Relaxed structures: P21/c Pd7Se2(100) on P-31m Ta2N(0001)

1 cell of Pd7Se2(100) on 2 of Ta2N(0001), with [010] along [11-20]; the film is strained by −1.6% and −3.3% in the plane and +3.9% along its normal. The learned potential PET-MAD placed the film on the substrate, for up to three pairs of terminations. DFT then relaxed up to 6 Å on each side of the interface, with the rest of the substrate held and the rest of the film rigid, and the same atoms of each slab alone.

The interface (18 N, 42 Pd, 12 Se and 36 Ta atoms), relaxed in r2SCAN+rVV10:
108
Lattice="5.2791 0 0 0 9.1437 0 0 0 44.8" pbc="T T F"
N 2.641 1.526 6.878
N 0.004 3.047 6.875
N 0.001 6.098 6.878
N 2.643 7.619 6.875
Ta 1.799 0.001 7.823
Ta 4.38 1.562 7.825
Ta 1.743 3.018 7.822
Ta 4.439 4.573 7.823
Ta 1.741 6.134 7.825
Ta 4.382 7.59 7.822
N 0.003 0.003 9.055
N 2.643 4.575 9.055
Ta 0.882 1.527 10.242
Ta 3.521 3.045 10.238
Ta 0.879 4.571 10.239
Ta 3.522 6.098 10.242
Ta 0.881 7.616 10.238
Ta 3.519 9.142 10.239
N 2.64 1.526 11.479
N 0 3.049 11.478
N 0.001 6.098 11.479
N 2.639 7.621 11.478
Ta 1.76 0 12.732
Ta 4.399 1.524 12.732
Ta 1.76 3.048 12.732
Ta 4.399 4.572 12.732
Ta 1.76 6.096 12.732
Ta 4.399 7.62 12.732
N 0 0 13.945
N 2.64 4.572 13.945
Ta 3.515 0.002 15.144
Ta 3.515 3.046 15.15
Ta 0.876 1.528 15.154
Ta 0.879 4.574 15.151
Ta 3.51 6.098 15.156
Ta 0.873 7.616 15.157
N 2.634 1.545 16.39
N 0.011 3.055 16.4
N 0.003 6.091 16.406
N 2.63 7.602 16.403
Ta 1.754 0.006 17.601
Ta 4.393 1.522 17.612
Ta 4.405 4.565 17.642
Ta 4.393 7.63 17.622
Ta 1.76 3.063 17.679
Ta 1.744 6.08 17.696
N 0.013 0.008 18.794
N 2.655 4.579 18.883
Ta 3.528 0.017 20.033
Ta 0.848 1.587 20.002
Ta 3.741 6.116 19.981
Ta 0.989 7.628 19.996
Ta 3.596 3.029 20.051
Ta 1.02 4.532 20.317
Pd 2.544 1.483 22.016
Pd 2.746 7.538 22.041
Pd 0.072 9.097 22.072
Pd 3.334 4.714 22.168
Pd 0.132 6.474 22.221
Pd 5.032 2.574 22.285
Se 1.141 4.378 23.143
Se 1.936 8.838 24.025
Pd 3.949 0.972 24.308
Pd 4.653 5.207 24.603
Pd 2.755 3.368 24.691
Pd 5.231 7.865 24.887
Pd 2.014 6.05 25.059
Pd 1.017 1.507 25.398
Se 4.201 2.324 26.435
Se 3.92 6.696 26.504
Pd 0.71 4.015 26.605
Pd 2.323 8.539 26.578
Pd 4.912 0.015 27.569
Pd 3.328 4.584 27.57
Pd 2.274 1.92 27.922
Pd 0.689 6.496 27.921
Pd 5.008 2.52 28.928
Pd 3.235 7.093 28.928
Se 1.383 4.323 29.045
Se 1.578 8.895 29.045
Pd 3.613 0.462 30.204
Pd 4.629 5.036 30.204
Pd 2.802 3.085 30.631
Pd 0.16 7.659 30.635
Pd 0.974 1.135 31.055
Pd 1.986 5.704 31.055
Se 4.219 1.844 32.218
Se 4.021 6.413 32.219
Pd 0.596 3.644 32.334
Pd 2.369 8.217 32.333
Pd 3.295 4.269 33.303
Pd 4.945 8.842 33.299
Pd 2.209 1.557 33.65
Pd 0.751 6.129 33.65
Pd 4.919 2.237 34.651
Pd 3.318 6.807 34.654
Se 1.457 3.86 34.88
Se 1.505 8.435 34.874
Pd 3.602 0.205 35.778
Pd 4.641 4.776 35.783
Pd 2.831 2.757 36.6
Pd 0.131 7.332 36.593
Pd 0.939 0.81 36.763
Pd 2.021 5.38 36.77
Pd 0.207 3.26 37.793
Pd 2.76 7.839 37.789
Se 4.135 1.182 38.004
Se 4.106 5.76 38.002

The strained slab of P21/c Pd7Se2(100) alone (42 Pd and 12 Se atoms), relaxed in r2SCAN+rVV10:
54
Lattice="5.2791 0 0 0 9.1437 0 0 0 30.24" pbc="T T F"
Se 1.057 4.023 6.959
Pd 4.697 0.5 7.586
Se 1.649 8.768 7.665
Pd 0.768 6.287 7.794
Pd 3.091 4.75 7.928
Pd 2.249 1.991 7.95
Pd 3.402 7.384 8.507
Pd 4.977 2.983 8.591
Pd 0.437 8.095 9.836
Pd 4.823 5.364 9.932
Pd 3.592 0.725 9.964
Pd 2.895 3.455 10.283
Pd 1.012 1.545 10.537
Pd 2.123 6.062 10.544
Se 4.179 6.977 11.626
Se 4.331 2.246 11.76
Pd 0.733 4.04 11.898
Pd 2.304 8.568 11.874
Pd 4.989 0.061 12.835
Pd 3.404 4.631 12.836
Pd 2.351 1.967 13.188
Pd 0.765 6.543 13.187
Pd 5.084 2.566 14.194
Pd 3.312 7.14 14.194
Se 1.46 4.369 14.31
Se 1.655 8.941 14.31
Pd 3.69 0.509 15.47
Pd 4.705 5.082 15.47
Pd 2.879 3.131 15.897
Pd 0.237 7.705 15.901
Pd 1.05 1.182 16.321
Pd 2.062 5.75 16.321
Se 4.296 1.89 17.484
Se 4.097 6.46 17.484
Pd 0.672 3.691 17.6
Pd 2.445 8.264 17.598
Pd 3.372 4.316 18.568
Pd 5.021 8.888 18.565
Pd 2.285 1.604 18.916
Pd 0.828 6.176 18.916
Pd 4.995 2.283 19.917
Pd 3.394 6.853 19.919
Se 1.534 3.907 20.146
Se 1.582 8.482 20.14
Pd 3.678 0.251 21.044
Pd 4.718 4.823 21.049
Pd 2.908 2.804 21.865
Pd 0.208 7.378 21.859
Pd 1.015 0.856 22.028
Pd 2.098 5.426 22.036
Pd 0.284 3.307 23.058
Pd 2.837 7.885 23.055
Se 4.212 1.228 23.269
Se 4.183 5.807 23.268

The interface (18 N, 42 Pd, 12 Se and 36 Ta atoms), relaxed in r2SCAN+rVV10:
108
Lattice="5.2791 0 0 0 9.1437 0 0 0 44.8" pbc="T T F"
N 2.641 1.526 6.761
N 0.004 3.047 6.758
N 0.001 6.098 6.761
N 2.643 7.619 6.758
Ta 1.799 0.001 7.706
Ta 4.38 1.562 7.707
Ta 1.743 3.018 7.705
Ta 4.439 4.573 7.706
Ta 1.741 6.134 7.707
Ta 4.382 7.59 7.705
N 0.003 0.003 8.938
N 2.643 4.575 8.938
Ta 0.882 1.527 10.125
Ta 3.521 3.045 10.121
Ta 0.879 4.571 10.122
Ta 3.522 6.098 10.125
Ta 0.881 7.616 10.121
Ta 3.519 9.142 10.122
N 2.64 1.526 11.362
N 0 3.049 11.361
N 0.001 6.098 11.362
N 2.639 7.621 11.361
Ta 1.76 0 12.615
Ta 4.399 1.524 12.615
Ta 1.76 3.048 12.615
Ta 4.399 4.572 12.615
Ta 1.76 6.096 12.615
Ta 4.399 7.62 12.615
N 0 0 13.828
N 2.64 4.572 13.828
Ta 3.509 0 15.023
Ta 0.86 1.53 15.041
Ta 3.506 3.042 15.041
Ta 0.875 4.57 15.03
Ta 3.507 6.099 15.045
Ta 0.862 7.613 15.038
N 2.645 1.536 16.277
N 5.267 3.025 16.291
N 5.267 6.118 16.285
N 2.644 7.606 16.279
Ta 1.749 3.071 17.53
Ta 4.4 4.571 17.491
Ta 1.735 6.083 17.532
Ta 1.747 9.143 17.461
Ta 4.37 1.507 17.589
Ta 4.374 7.637 17.583
N 2.664 4.58 18.715
N 0.036 9.142 18.767
Ta 1.208 1.518 19.799
Ta 3.611 6.126 19.831
Ta 3.668 3.043 19.874
Ta 1.173 7.649 19.879
Ta 1.054 4.521 20.134
Ta 3.694 9.117 20.211
Se 4.715 1.824 21.85
Se 0.161 6.366 21.807
Pd 1.224 0.121 22.096
Pd 1.843 2.813 22.122
Pd 3.656 4.673 22.078
Pd 2.963 7.337 22.209
Pd 3.569 0.507 23.553
Pd 1.319 5.08 23.567
Pd 4.816 2.987 24.009
Pd 0.07 7.537 23.956
Se 2.52 3.441 24.853
Se 2.351 8.028 24.864
Pd 0.817 0.811 25.033
Pd 4.043 5.401 25.048
Pd 3.245 1.466 26.178
Pd 1.621 6.044 26.176
Pd 0.659 3.365 26.498
Pd 4.233 7.926 26.475
Pd 3.327 3.955 27.467
Pd 1.555 8.529 27.467
Se 5.176 1.186 27.584
Se 4.981 5.758 27.584
Pd 1.932 1.898 28.743
Pd 2.948 6.472 28.743
Pd 1.122 4.52 29.17
Pd 3.759 9.094 29.174
Pd 4.572 2.571 29.594
Pd 0.305 7.139 29.594
Se 2.539 3.28 30.757
Se 2.34 7.849 30.757
Pd 0.688 0.509 30.871
Pd 4.194 5.08 30.873
Pd 3.232 1.105 31.88
Pd 1.647 5.674 31.881
Pd 0.593 3.01 32.233
Pd 4.287 7.586 32.232
Pd 3.237 3.647 33.144
Pd 1.636 8.191 33.173
Se 5.184 0.824 33.348
Se 5.013 5.321 33.396
Pd 1.89 1.52 34.486
Pd 3.053 6.159 34.598
Pd 3.777 8.75 34.85
Pd 1.274 4.117 34.996
Pd 0.472 6.834 35.142
Pd 4.399 2.354 35.169
Pd 0.674 0.031 36.44
Pd 4.536 4.845 36.672
Se 2.693 3.342 36.957
Pd 3.198 0.955 37.242
Pd 1.832 5.776 37.225
Pd 4.076 7.425 37.235
Pd 0.497 2.504 37.456
Se 1.95 8.056 38.098

The strained slab of P21/c Pd7Se2(100) alone (42 Pd and 12 Se atoms), relaxed in r2SCAN+rVV10:
54
Lattice="5.2791 0 0 0 9.1437 0 0 0 30.24" pbc="T T F"
Se 5.085 1.867 6.94
Se 5.043 6.432 6.944
Pd 3.71 4.334 7.173
Pd 1.131 8.908 7.172
Pd 1.886 2.223 8.184
Pd 2.961 6.796 8.185
Pd 3.78 0.295 8.334
Pd 1.07 4.866 8.341
Pd 4.57 2.845 9.177
Pd 0.277 7.418 9.176
Se 2.439 3.735 10.071
Se 2.409 8.311 10.067
Pd 0.617 0.79 10.303
Pd 4.226 5.363 10.305
Pd 3.185 1.507 11.293
Pd 1.659 6.08 11.292
Pd 0.634 3.334 11.67
Pd 4.212 7.906 11.669
Pd 3.31 3.959 12.639
Pd 1.538 8.532 12.64
Se 5.159 1.19 12.756
Se 4.965 5.762 12.756
Pd 1.915 1.901 13.916
Pd 2.931 6.475 13.916
Pd 1.105 4.524 14.343
Pd 3.742 9.098 14.346
Pd 4.555 2.575 14.767
Pd 0.288 7.143 14.766
Se 2.522 3.283 15.929
Se 2.323 7.852 15.93
Pd 0.671 0.513 16.044
Pd 4.177 5.083 16.045
Pd 3.215 1.108 17.052
Pd 1.63 5.677 17.053
Pd 0.577 3.014 17.406
Pd 4.27 7.589 17.405
Pd 3.22 3.651 18.317
Pd 1.619 8.194 18.345
Se 5.168 0.827 18.521
Se 4.996 5.324 18.569
Pd 1.873 1.524 19.659
Pd 3.037 6.162 19.771
Pd 3.761 8.754 20.023
Pd 1.258 4.12 20.169
Pd 4.383 2.358 20.341
Pd 0.456 6.838 20.315
Pd 0.657 0.035 21.612
Pd 4.519 4.849 21.844
Se 2.677 3.346 22.13
Pd 3.181 0.958 22.415
Pd 1.815 5.78 22.397
Pd 4.059 7.428 22.407
Pd 0.48 2.507 22.628
Se 1.934 8.06 23.27

The interface (18 N, 42 Pd, 12 Se and 36 Ta atoms), relaxed in r2SCAN+rVV10:
108
Lattice="5.2791 0 0 0 9.1437 0 0 0 44.8" pbc="T T F"
N 2.641 1.526 6.803
N 0.004 3.047 6.801
N 0.001 6.098 6.803
N 2.643 7.619 6.801
Ta 1.799 0.001 7.749
Ta 1.743 3.018 7.748
Ta 4.439 4.573 7.749
Ta 4.382 7.59 7.748
Ta 4.38 1.562 7.75
Ta 1.741 6.134 7.75
N 0.003 0.003 8.981
N 2.643 4.575 8.981
Ta 0.882 1.527 10.168
Ta 3.521 3.045 10.164
Ta 0.879 4.571 10.165
Ta 3.522 6.098 10.168
Ta 0.881 7.616 10.164
Ta 3.519 9.142 10.165
N 2.64 1.526 11.405
N 0 3.049 11.404
N 0.001 6.098 11.405
N 2.639 7.621 11.404
Ta 1.76 0 12.657
Ta 4.399 1.524 12.657
Ta 1.76 3.048 12.657
Ta 4.399 4.572 12.657
Ta 1.76 6.096 12.657
Ta 4.399 7.62 12.657
N 0 0 13.87
N 2.64 4.572 13.87
Ta 3.519 0.002 15.07
Ta 0.876 1.533 15.077
Ta 3.513 3.047 15.083
Ta 0.879 4.572 15.079
Ta 3.514 6.098 15.085
Ta 0.875 7.617 15.078
N 2.656 1.536 16.326
N 5.269 3.042 16.328
N 5.269 6.107 16.327
N 2.651 7.612 16.323
Ta 1.777 0.004 17.527
Ta 4.374 4.573 17.548
Ta 4.405 1.524 17.611
Ta 1.753 3.059 17.57
Ta 1.746 6.092 17.571
Ta 4.401 7.628 17.602
N 0.065 0.006 18.765
N 2.626 4.575 18.815
Ta 1.128 1.511 19.942
Ta 3.597 2.971 19.936
Ta 3.583 6.187 19.902
Ta 0.807 4.582 19.987
Ta 1.076 7.649 19.969
Ta 3.667 0.014 20.111
Pd 4.782 1.779 21.995
Pd 4.69 7.309 22.039
Pd 1.782 3.096 22.063
Se 3.827 4.573 22.087
Pd 1.784 6.035 22.054
Se 2.312 8.704 22.311
Pd 4.128 0.123 23.915
Pd 0.268 4.698 23.9
Pd 1.468 1.14 24.108
Pd 3.546 2.88 24.249
Pd 0.988 7.551 24.27
Pd 2.772 5.484 24.722
Se 4.987 1.64 25.735
Se 4.835 6.284 25.737
Pd 1.433 3.359 25.944
Pd 3.069 8.005 25.985
Pd 4.154 4.065 26.925
Pd 0.388 8.661 26.885
Pd 3.057 1.347 27.263
Pd 1.471 5.923 27.262
Pd 0.511 1.946 28.268
Pd 4.018 6.52 28.269
Se 2.166 3.75 28.385
Se 2.36 8.321 28.385
Pd 0.132 4.463 29.545
Pd 4.396 9.033 29.545
Pd 3.585 2.511 29.972
Pd 0.943 7.085 29.975
Pd 1.756 0.562 30.396
Pd 2.768 5.13 30.395
Se 5.002 1.271 31.558
Se 4.803 5.84 31.559
Pd 1.378 3.071 31.674
Pd 3.151 7.644 31.673
Pd 4.11 3.665 32.682
Pd 0.416 8.239 32.681
Pd 3.012 0.984 33.002
Pd 1.515 5.555 33
Pd 0.447 1.616 33.967
Pd 4.076 6.185 33.968
Se 2.153 3.397 34.176
Se 2.374 7.971 34.172
Pd 4.358 8.703 35.346
Pd 0.167 4.131 35.353
Pd 3.617 2.149 35.664
Pd 0.911 6.723 35.656
Pd 1.669 0.32 36.05
Pd 2.852 4.89 36.056
Pd 1.558 2.792 37.326
Pd 2.967 7.37 37.32
Se 5.041 1.169 37.501
Se 4.762 5.738 37.493
Pd 4.221 3.44 38.024
Pd 0.303 8.011 38.015

The strained slab of P21/c Pd7Se2(100) alone (42 Pd and 12 Se atoms), relaxed in r2SCAN+rVV10:
54
Lattice="5.2791 0 0 0 9.1437 0 0 0 30.24" pbc="T T F"
Se 0.72 4.632 6.797
Pd 1.935 6.635 7.375
Pd 3.684 4.614 7.48
Se 2.871 8.985 7.921
Pd 1.66 2.83 8.103
Pd 4.555 7.129 8.066
Pd 4.933 0.475 9.143
Pd 0.747 5.015 9.33
Pd 4.154 3.099 9.598
Pd 1.475 7.722 9.78
Pd 2.351 1.127 10.023
Pd 3.311 5.712 10.069
Se 0.284 1.875 11.101
Se 0.062 6.408 11.219
Pd 1.995 3.626 11.311
Pd 3.764 8.272 11.325
Pd 4.721 4.255 12.327
Pd 0.99 8.901 12.351
Pd 3.644 1.594 12.652
Pd 2.059 6.17 12.651
Pd 1.098 2.193 13.657
Pd 4.605 6.767 13.658
Se 2.753 3.996 13.774
Se 2.948 8.568 13.774
Pd 4.983 0.136 14.934
Pd 0.72 4.71 14.934
Pd 4.172 2.758 15.361
Pd 1.53 7.332 15.364
Pd 2.344 0.809 15.785
Pd 3.356 5.377 15.784
Se 0.31 1.517 16.947
Se 0.111 6.087 16.948
Pd 1.966 3.318 17.063
Pd 3.739 7.891 17.062
Pd 4.698 3.912 18.071
Pd 1.003 8.486 18.07
Pd 3.599 1.231 18.391
Pd 2.102 5.802 18.389
Pd 1.034 1.863 19.356
Pd 4.664 6.432 19.356
Se 2.74 3.643 19.565
Se 2.961 8.218 19.561
Pd 0.755 4.378 20.742
Pd 4.946 8.95 20.735
Pd 1.498 6.97 21.045
Pd 4.204 2.396 21.052
Pd 2.256 0.567 21.439
Pd 3.44 5.137 21.445
Pd 2.146 3.038 22.715
Pd 3.554 7.617 22.709
Se 0.35 1.416 22.89
Se 0.07 5.985 22.881
Pd 4.808 3.687 23.413
Pd 0.89 8.258 23.404
